Relaxed structures from a DFT study of an adlayer of CHC on Pt(111)

They can include metastable forms and reference structures, such as a clean host or a free molecule. Learned potentials proposed many of the starting structures, and made any amorphous part.

A slab (C20H10Pt76), relaxed in rev-vdW-DF2 with the first 38 atoms held:
106
Lattice="12.1874 0 0 -6.0937 10.5546 0 0 0 25" pbc="T T F"
Pt 0 0 6
Pt 4.811 0.555 6
Pt 9.622 1.111 6
Pt 2.245 1.667 6
Pt 7.056 2.222 6
Pt -0.321 2.777 6
Pt 4.49 3.333 6
Pt 9.301 3.889 6
Pt 1.924 4.444 6
Pt 6.735 5 6
Pt -0.641 5.555 6
Pt 4.169 6.111 6
Pt -3.207 6.666 6
Pt 1.604 7.222 6
Pt 6.414 7.777 6
Pt -0.962 8.333 6
Pt 3.849 8.888 6
Pt -3.528 9.444 6
Pt 1.283 9.999 6
Pt 3.207 0.37 8.283
Pt 8.018 0.926 8.283
Pt 0.641 1.481 8.283
Pt 5.452 2.037 8.283
Pt 10.263 2.592 8.283
Pt 2.886 3.148 8.283
Pt 7.697 3.703 8.283
Pt 0.321 4.259 8.283
Pt 5.132 4.814 8.283
Pt -2.245 5.37 8.283
Pt 2.566 5.925 8.283
Pt 7.377 6.481 8.283
Pt 0 7.036 8.283
Pt 4.811 7.592 8.283
Pt -2.566 8.147 8.283
Pt 2.245 8.703 8.283
Pt -5.132 9.258 8.283
Pt -0.321 9.814 8.283
Pt 4.49 10.369 8.283
Pt 3.92 1.862 10.547
Pt 0.925 5.672 10.493
Pt -4.213 7.981 10.542
Pt 0.621 8.567 10.534
Pt 1.624 0.247 10.586
Pt 6.457 0.707 10.617
Pt 11.205 1.322 10.595
Pt 8.626 2.343 10.622
Pt 1.31 2.966 10.593
Pt 6.068 3.468 10.578
Pt -1.325 4.039 10.559
Pt 3.563 4.635 10.626
Pt 8.295 5.133 10.582
Pt 5.751 6.332 10.576
Pt -1.615 6.881 10.608
Pt 3.221 7.434 10.569
Pt 5.501 9.131 10.569
Pt -1.879 9.624 10.612
Pt 2.918 10.197 10.593
Pt 1.316 7.132 12.618
Pt 2.779 1.937 12.837
Pt 6.618 4.895 12.793
Pt -3.465 6.542 12.787
Pt 4.105 9.021 12.814
Pt -3.539 9.488 12.763
Pt 0.162 0.155 12.89
Pt -0.304 2.867 12.934
Pt 9.097 3.676 12.871
Pt 1.839 4.535 12.9
Pt -0.913 5.591 12.876
Pt 4.862 0.263 12.973
Pt 6.837 2.182 13.013
Pt 4.122 6.18 12.998
Pt 1.38 9.858 13.003
Pt -0.955 8.165 13.656
C 2.829 7.486 13.788
C 0.999 1.725 13.934
Pt 6.57 7.956 13.946
C -1.369 4.149 14.107
C -2.879 8.157 14.069
C 7.762 0.805 14.245
Pt 4.534 3.713 14.159
C 5.689 6.215 14.272
C 2.611 8.745 14.311
Pt 10.055 1.522 14.39
C 5.329 9.45 14.355
C 5.329 1.883 14.473
C 2.023 1.657 14.749
C -3.83 7.402 14.744
C 5.978 4.985 14.841
C 9.853 3.528 14.872
C 11.342 0.082 15.039
C 5.077 0.702 14.976
C 2.84 4.186 14.959
C 1.699 4.723 15.072
H 2.734 9.095 15.338
C 8.319 1.134 15.391
C -0.393 7.82 15.462
H 0.896 5.199 15.619
H 2.451 1.471 15.724
H 6.656 4.748 15.665
H -3.701 6.807 15.652
H 4.888 0.088 15.849
H 9.345 3.853 15.781
H 11.996 0.309 15.889
H 8.028 1.448 16.388
C -0.07 7.616 16.624
H 0.244 7.458 17.635
